Relaxed structures from a DFT study of RuCpEt(CO)2 adsorbed on amorphous Si2N2O with 1.7 NH2, 3.4 OH and 3.4 NH per nm²

They can include metastable forms and reference structures, such as a clean host or a free molecule. Learned potentials proposed many of the starting structures, and made any amorphous part.

A slab (C9H34N38O20RuSi35), relaxed in r2SCAN+rVV10 with the first 43 atoms held:
137
Lattice="10.922 0 0 0.0679 10.7905 0 0 0 33" pbc="T T F"
H 0.708 9.594 5
H 10.115 7.177 5.79
N 0.896 10.101 5.853
H 7.609 5.787 5.981
H 4.85 7.588 6.139
H 3.106 3.447 6.18
H 0.412 4.178 6.151
H 6.426 8.573 6.28
H 3.903 5.499 6.486
H 7.761 3.693 6.649
O 9.733 1.228 6.785
H 4.053 0.94 6.923
N 7.094 8.241 6.956
Si 10.594 10.637 6.956
N 2.712 3.195 7.079
Si 4.576 6.609 7.206
Si 7.427 6.565 7.23
Si 10.137 7.73 7.165
N 9.49 9.339 7.226
N 7.232 0.273 7.261
Si 1.631 9.395 7.302
H 3.095 9.39 7.338
N 7.762 3.068 7.436
Si 1.142 3.917 7.402
H 6.286 0.528 7.525
Si 8.35 1.5 7.583
N 0.922 7.84 7.628
Si 3.59 1.934 7.909
Si 7.85 9.495 7.861
N 6.018 6.035 8.082
N 8.939 6.819 8.06
N 0.775 10.541 8.269
N 3.588 7.161 8.469
O 0.424 2.97 8.571
N 1.164 5.246 8.554
Si 1.85 6.815 8.665
O 4.874 2.335 8.835
O 2.588 1.441 9.069
Si 8.107 3.356 9.133
N 8.503 1.684 9.304
N 9.365 4.446 9.44
Si 9.002 6.091 9.548
Si 0.161 4.258 9.594
Si 1.457 0.442 9.606
N 7.651 9.658 9.616
Si 6.16 5.466 9.728
N 6.686 3.828 9.954
Si 3.834 7.181 10.187
Si 7.764 0.537 10.255
Si 5.568 2.562 10.29
O 10.336 6.603 10.295
N 2.102 7.258 10.347
O 2.448 10.037 10.265
N 7.522 6.31 10.382
O 4.796 5.896 10.5
N 0.431 1.044 10.884
N 6.266 1.107 10.971
O 4.386 8.388 11.131
Si 1.802 8.785 11.062
N 0.13 9.11 11.065
O 4.6 3.358 11.303
N 0.425 4.018 11.323
Si 7.955 9.215 11.333
N 8.797 10.733 11.537
Si 10.419 7.644 11.55
Si 10.464 10.615 11.675
Si 0.838 2.414 11.869
Si 7.996 6.412 12.024
N 8.821 7.914 11.973
N 2.454 2.219 12.336
N 6.64 9.345 12.445
Si 5.931 0.193 12.471
Si 3.683 3.363 12.606
Si 10.745 5.078 12.701
N 8.983 5.154 12.747
N 0.361 6.749 12.706
N 2.301 8.7 12.713
Si 3.981 8.987 12.651
N 4.317 10.69 12.775
O 3.169 4.806 13.103
O 10.905 2.148 13.267
N 6.862 6.446 13.275
O 10.73 10.47 13.302
Si 3.25 1.13 13.439
O 6.612 1.049 13.695
Si 6.435 8.086 13.715
Si 1.372 7.687 13.771
N 4.367 2.432 13.9
N 4.759 8.181 13.922
O 6.762 3.773 13.975
Si 7.73 5.081 13.994
Si 0.331 0.875 14.232
N 0.593 4.58 14.157
H 4.244 7.387 14.293
Si 6.016 2.385 14.416
N 2.011 0.689 14.537
H 0.345 3.664 14.5
Si 2.237 5.015 14.456
H 10.797 9.12 14.516
N 2.343 6.677 14.746
O 0.502 8.492 14.904
O 7.287 8.459 15.063
H 2.23 0.006 15.254
H 7.822 7.723 15.392
H 3.365 3.416 15.457
N 8.419 5.397 15.52
H 9.531 0.899 15.64
H 9.431 5.404 15.555
O 10.492 0.952 15.659
O 2.796 4.159 15.723
H 2.483 6.998 15.697
N 6.291 2.206 16.089
O 5.518 5.917 16.288
O 4.466 10.261 16.325
H 8.027 4.987 16.353
H 6.005 1.334 16.511
H 6.06 2.979 16.696
C 4.923 6.676 16.923
C 4.281 9.287 16.916
H 1.006 8.148 17.263
H 1.899 5.632 17.651
Ru 3.923 7.814 17.977
C 1.622 7.806 18.084
C 2.087 6.484 18.288
H 6.497 8.657 18.27
C 5.76 8.313 18.997
H 6.596 6.314 19.181
C 2.131 8.613 19.156
H 1.948 9.668 19.292
C 2.878 6.462 19.481
H 5.515 9.164 19.637
C 6.331 7.166 19.812
H 3.351 5.594 19.911
C 2.885 7.779 20.017
H 7.243 7.477 20.335
H 5.632 6.803 20.569
H 3.409 8.097 20.905

A slab (C9H34N38O20RuSi35), relaxed in r2SCAN+rVV10 with the first 43 atoms held:
137
Lattice="10.922 0 0 0.0679 10.7905 0 0 0 33" pbc="T T F"
H 0.708 9.594 5
H 10.115 7.177 5.79
N 0.896 10.101 5.853
H 7.609 5.787 5.981
H 4.85 7.588 6.139
H 3.106 3.447 6.18
H 0.412 4.178 6.151
H 6.426 8.573 6.28
H 3.903 5.499 6.486
H 7.761 3.693 6.649
O 9.733 1.228 6.785
H 4.053 0.94 6.923
N 7.094 8.241 6.956
Si 10.594 10.637 6.956
N 2.712 3.195 7.079
Si 4.576 6.609 7.206
Si 7.427 6.565 7.23
Si 10.137 7.73 7.165
N 9.49 9.339 7.226
N 7.232 0.273 7.261
Si 1.631 9.395 7.302
H 3.095 9.39 7.338
N 7.762 3.068 7.436
Si 1.142 3.917 7.402
H 6.286 0.528 7.525
Si 8.35 1.5 7.583
N 0.922 7.84 7.628
Si 3.59 1.934 7.909
Si 7.85 9.495 7.861
N 6.018 6.035 8.082
N 8.939 6.819 8.06
N 0.775 10.541 8.269
N 3.588 7.161 8.469
O 0.424 2.97 8.571
N 1.164 5.246 8.554
Si 1.85 6.815 8.665
O 4.874 2.335 8.835
O 2.588 1.441 9.069
Si 8.107 3.356 9.133
N 8.503 1.684 9.304
N 9.365 4.446 9.44
Si 9.002 6.091 9.548
Si 0.161 4.258 9.594
Si 1.457 0.442 9.606
N 7.651 9.658 9.616
Si 6.16 5.466 9.728
N 6.686 3.828 9.954
Si 3.834 7.181 10.187
Si 7.763 0.537 10.255
Si 5.568 2.562 10.291
O 10.336 6.603 10.295
N 2.102 7.258 10.347
O 2.449 10.037 10.265
N 7.522 6.31 10.382
O 4.796 5.895 10.5
N 0.431 1.044 10.884
N 6.266 1.107 10.971
O 4.386 8.388 11.13
Si 1.802 8.785 11.062
N 0.13 9.11 11.065
O 4.6 3.358 11.304
N 0.426 4.018 11.323
Si 7.955 9.215 11.333
N 8.797 10.733 11.537
Si 10.42 7.644 11.55
Si 10.464 10.615 11.675
Si 0.838 2.415 11.87
Si 7.996 6.412 12.024
N 8.821 7.914 11.973
N 2.455 2.219 12.337
N 6.641 9.345 12.445
Si 5.931 0.193 12.472
Si 3.683 3.363 12.607
Si 10.746 5.078 12.701
N 8.984 5.154 12.746
N 0.361 6.75 12.707
N 2.301 8.7 12.713
Si 3.981 8.986 12.651
N 4.318 10.689 12.776
O 3.17 4.806 13.105
O 10.905 2.149 13.267
N 6.863 6.446 13.275
O 10.73 10.47 13.302
Si 3.25 1.129 13.44
O 6.612 1.049 13.696
Si 6.436 8.086 13.715
Si 1.372 7.688 13.771
N 4.367 2.431 13.901
N 4.759 8.179 13.92
O 6.761 3.773 13.97
Si 7.73 5.08 13.993
Si 0.331 0.875 14.232
N 0.594 4.58 14.157
H 4.246 7.383 14.289
Si 6.017 2.385 14.416
N 2.011 0.688 14.538
H 0.346 3.664 14.499
Si 2.237 5.016 14.458
H 10.796 9.12 14.515
N 2.342 6.678 14.747
O 0.502 8.494 14.904
O 7.287 8.46 15.063
H 2.228 0.001 15.251
H 7.824 7.725 15.391
H 3.364 3.417 15.462
N 8.42 5.393 15.519
H 9.531 0.901 15.64
H 9.432 5.399 15.555
O 10.492 0.953 15.659
O 2.796 4.161 15.726
H 2.491 7.001 15.696
N 6.296 2.212 16.088
O 5.521 5.924 16.296
O 4.496 10.274 16.305
H 8.026 4.984 16.352
H 6.008 1.343 16.514
H 6.068 2.988 16.692
C 4.931 6.691 16.926
C 4.304 9.305 16.9
H 1.021 8.176 17.251
H 1.904 5.662 17.67
Ru 3.937 7.842 17.972
C 1.635 7.842 18.077
C 2.096 6.522 18.297
H 6.517 8.668 18.257
C 5.777 8.34 18.988
C 2.145 8.66 19.14
H 6.593 6.336 19.203
H 1.966 9.717 19.262
C 2.886 6.511 19.491
H 5.537 9.202 19.616
C 6.337 7.201 19.82
H 3.356 5.647 19.932
C 2.897 7.834 20.011
H 7.253 7.512 20.338
H 5.636 6.858 20.584
H 3.421 8.162 20.895

A slab (C9H34N38O20RuSi35), relaxed in r2SCAN+rVV10 with the first 43 atoms held:
137
Lattice="10.922 0 0 0.0679 10.7905 0 0 0 33" pbc="T T F"
H 0.708 9.594 5
H 10.115 7.177 5.79
N 0.896 10.101 5.853
H 7.609 5.787 5.981
H 4.85 7.588 6.139
H 3.106 3.447 6.18
H 0.412 4.178 6.151
H 6.426 8.573 6.28
H 3.903 5.499 6.486
H 7.761 3.693 6.649
O 9.733 1.228 6.785
H 4.053 0.94 6.923
N 7.094 8.241 6.956
Si 10.594 10.637 6.956
N 2.712 3.195 7.079
Si 4.576 6.609 7.206
Si 7.427 6.565 7.23
Si 10.137 7.73 7.165
N 9.49 9.339 7.226
N 7.232 0.273 7.261
Si 1.631 9.395 7.302
H 3.095 9.39 7.338
N 7.762 3.068 7.436
Si 1.142 3.917 7.402
H 6.286 0.528 7.525
Si 8.35 1.5 7.583
N 0.922 7.84 7.628
Si 3.59 1.934 7.909
Si 7.85 9.495 7.861
N 6.018 6.035 8.082
N 8.939 6.819 8.06
N 0.775 10.541 8.269
N 3.588 7.161 8.469
O 0.424 2.97 8.571
N 1.164 5.246 8.554
Si 1.85 6.815 8.665
O 4.874 2.335 8.835
O 2.588 1.441 9.069
Si 8.107 3.356 9.133
N 8.503 1.684 9.304
N 9.365 4.446 9.44
Si 9.002 6.091 9.548
Si 0.161 4.258 9.594
Si 1.458 0.44 9.608
N 7.651 9.662 9.612
Si 6.163 5.467 9.729
N 6.686 3.829 9.954
Si 3.833 7.175 10.188
Si 7.766 0.54 10.259
Si 5.566 2.568 10.29
O 10.338 6.609 10.286
N 2.103 7.256 10.347
O 2.452 10.035 10.269
N 7.523 6.312 10.387
O 4.796 5.89 10.498
N 0.432 1.04 10.888
N 6.269 1.115 10.979
O 4.389 8.369 11.146
Si 1.807 8.781 11.066
N 0.136 9.109 11.072
O 4.586 3.362 11.29
N 0.418 4.018 11.322
Si 7.957 9.213 11.32
Si 10.425 7.641 11.547
N 8.798 10.73 11.539
Si 10.466 10.613 11.682
Si 0.829 2.417 11.871
Si 8.007 6.419 12.029
N 8.826 7.919 11.97
N 2.447 2.231 12.336
N 6.629 9.336 12.415
Si 5.92 0.181 12.457
Si 3.68 3.372 12.601
Si 10.739 5.073 12.709
N 8.98 5.158 12.749
N 0.364 6.739 12.696
N 2.309 8.678 12.719
Si 3.983 8.979 12.66
N 4.305 10.686 12.751
O 3.188 4.823 13.106
O 10.9 2.141 13.268
N 6.872 6.459 13.287
O 10.723 10.465 13.31
Si 3.244 1.128 13.42
O 6.591 0.986 13.729
Si 6.446 8.097 13.703
O 6.761 3.715 13.764
Si 1.37 7.67 13.77
N 4.37 2.42 13.879
Si 7.683 5.044 13.96
N 4.776 8.221 13.959
N 0.613 4.567 14.144
Si 0.336 0.87 14.233
Si 6.026 2.384 14.361
H 4.239 7.483 14.411
N 2.018 0.669 14.525
Si 2.245 5.01 14.456
H 10.761 9.069 14.515
H 0.323 3.695 14.556
N 2.35 6.679 14.781
O 0.491 8.466 14.895
O 7.388 8.424 15
H 2.293 10.743 15.214
H 7.274 9.291 15.4
H 3.348 3.382 15.454
N 8.095 5.164 15.596
H 9.551 0.951 15.665
O 10.513 0.965 15.668
O 2.816 4.152 15.714
H 2.157 6.92 15.748
H 8.721 5.906 15.874
N 6.375 2.366 16.027
H 8.266 4.313 16.113
H 5.249 6.205 16.26
H 3.218 8.757 16.361
H 6.232 1.52 16.559
H 6.14 3.18 16.578
O 6.571 10.28 17.149
C 5.124 6.278 17.329
H 3.315 10.242 17.297
C 3.143 9.165 17.373
H 0.988 9.361 17.384
H 2.937 5.972 17.626
C 5.87 9.498 17.643
H 7.22 6.58 18.038
C 1.78 8.912 17.993
C 3.91 6.151 18.053
H 1.551 7.846 18.076
C 6.178 6.455 18.282
Ru 4.792 8.259 18.444
H 1.71 9.335 18.997
C 4.194 6.274 19.433
C 5.611 6.451 19.578
C 4.423 9.453 19.808
H 3.477 6.211 20.237
H 6.144 6.559 20.509
O 4.204 10.187 20.668

A slab (C9H34N38O20RuSi35), relaxed in r2SCAN+rVV10 with the first 43 atoms held:
137
Lattice="10.922 0 0 0.0679 10.7905 0 0 0 33" pbc="T T F"
H 0.708 9.594 5
H 10.115 7.177 5.79
N 0.896 10.101 5.853
H 7.609 5.787 5.981
H 4.85 7.588 6.139
H 3.106 3.447 6.18
H 0.412 4.178 6.151
H 6.426 8.573 6.28
H 3.903 5.499 6.486
H 7.761 3.693 6.649
O 9.733 1.228 6.785
H 4.053 0.94 6.923
N 7.094 8.241 6.956
Si 10.594 10.637 6.956
N 2.712 3.195 7.079
Si 4.576 6.609 7.206
Si 7.427 6.565 7.23
Si 10.137 7.73 7.165
N 9.49 9.339 7.226
N 7.232 0.273 7.261
Si 1.631 9.395 7.302
H 3.095 9.39 7.338
N 7.762 3.068 7.436
Si 1.142 3.917 7.402
H 6.286 0.528 7.525
Si 8.35 1.5 7.583
N 0.922 7.84 7.628
Si 3.59 1.934 7.909
Si 7.85 9.495 7.861
N 6.018 6.035 8.082
N 8.939 6.819 8.06
N 0.775 10.541 8.269
N 3.588 7.161 8.469
O 0.424 2.97 8.571
N 1.164 5.246 8.554
Si 1.85 6.815 8.665
O 4.874 2.335 8.835
O 2.588 1.441 9.069
Si 8.107 3.356 9.133
N 8.503 1.684 9.304
N 9.365 4.446 9.44
Si 9.002 6.091 9.548
Si 0.161 4.258 9.594
Si 1.459 0.438 9.608
N 7.656 9.655 9.611
Si 6.163 5.468 9.731
N 6.687 3.829 9.954
Si 3.833 7.177 10.189
Si 7.766 0.535 10.255
Si 5.568 2.564 10.289
O 10.335 6.614 10.286
N 2.102 7.258 10.347
O 2.451 10.036 10.273
N 7.523 6.314 10.394
O 4.796 5.891 10.5
N 0.429 1.038 10.883
N 6.264 1.104 10.964
O 4.387 8.371 11.148
Si 1.812 8.781 11.073
N 0.14 9.109 11.09
O 4.599 3.357 11.301
N 0.427 4.017 11.315
Si 7.959 9.207 11.321
N 8.797 10.726 11.536
Si 10.43 7.637 11.554
Si 10.465 10.616 11.686
Si 0.833 2.415 11.859
Si 8.007 6.415 12.038
N 8.832 7.918 11.985
N 2.45 2.219 12.32
N 6.632 9.332 12.415
Si 5.923 0.182 12.454
Si 3.675 3.364 12.598
N 8.987 5.146 12.739
Si 10.746 5.064 12.7
N 0.373 6.727 12.692
N 2.312 8.675 12.726
Si 3.988 8.974 12.67
N 4.311 10.682 12.766
O 3.169 4.812 13.1
O 10.89 2.158 13.246
N 6.908 6.463 13.326
O 10.713 10.489 13.322
Si 3.236 1.123 13.423
O 6.605 1.03 13.685
Si 6.446 8.105 13.718
Si 1.376 7.66 13.774
N 4.354 2.421 13.889
O 6.71 3.763 13.873
Si 7.734 5.029 13.984
N 4.78 8.197 13.956
N 0.598 4.566 14.148
Si 0.326 0.909 14.235
Si 6.007 2.378 14.379
H 4.243 7.459 14.405
H 10.887 9.182 14.422
N 2.002 0.694 14.526
Si 2.233 5 14.456
H 0.295 3.706 14.574
N 2.349 6.665 14.779
O 0.461 8.47 14.86
H 8.218 8.464 15.03
O 7.263 8.573 15.064
H 2.22 0.028 15.261
H 3.325 3.342 15.392
H 9.53 1.05 15.647
N 8.346 5.071 15.55
O 10.492 1.024 15.661
O 2.806 4.11 15.693
H 9.226 5.512 15.765
H 2.251 6.918 15.758
H 4.954 5.679 16.002
N 6.323 2.238 16.051
H 8.072 4.389 16.239
H 6.191 1.33 16.475
O 3.441 9.633 16.631
H 5.991 2.96 16.676
C 5.184 5.803 17.049
H 6.742 7.405 17.041
C 3.667 8.712 17.291
H 1.963 5.913 17.492
C 6.141 6.711 17.609
H 3.82 4.333 18.009
H 1.349 7.48 18.026
C 4.604 5.066 18.117
C 1.996 6.646 18.303
Ru 4.06 7.282 18.386
C 6.133 6.54 19.011
C 5.173 5.522 19.333
H 0.492 5.6 19.457
C 1.506 5.999 19.587
H 6.741 7.08 19.72
C 3.608 8.322 19.847
H 2.141 5.166 19.896
H 4.944 5.154 20.32
H 1.473 6.709 20.415
O 3.355 8.973 20.763
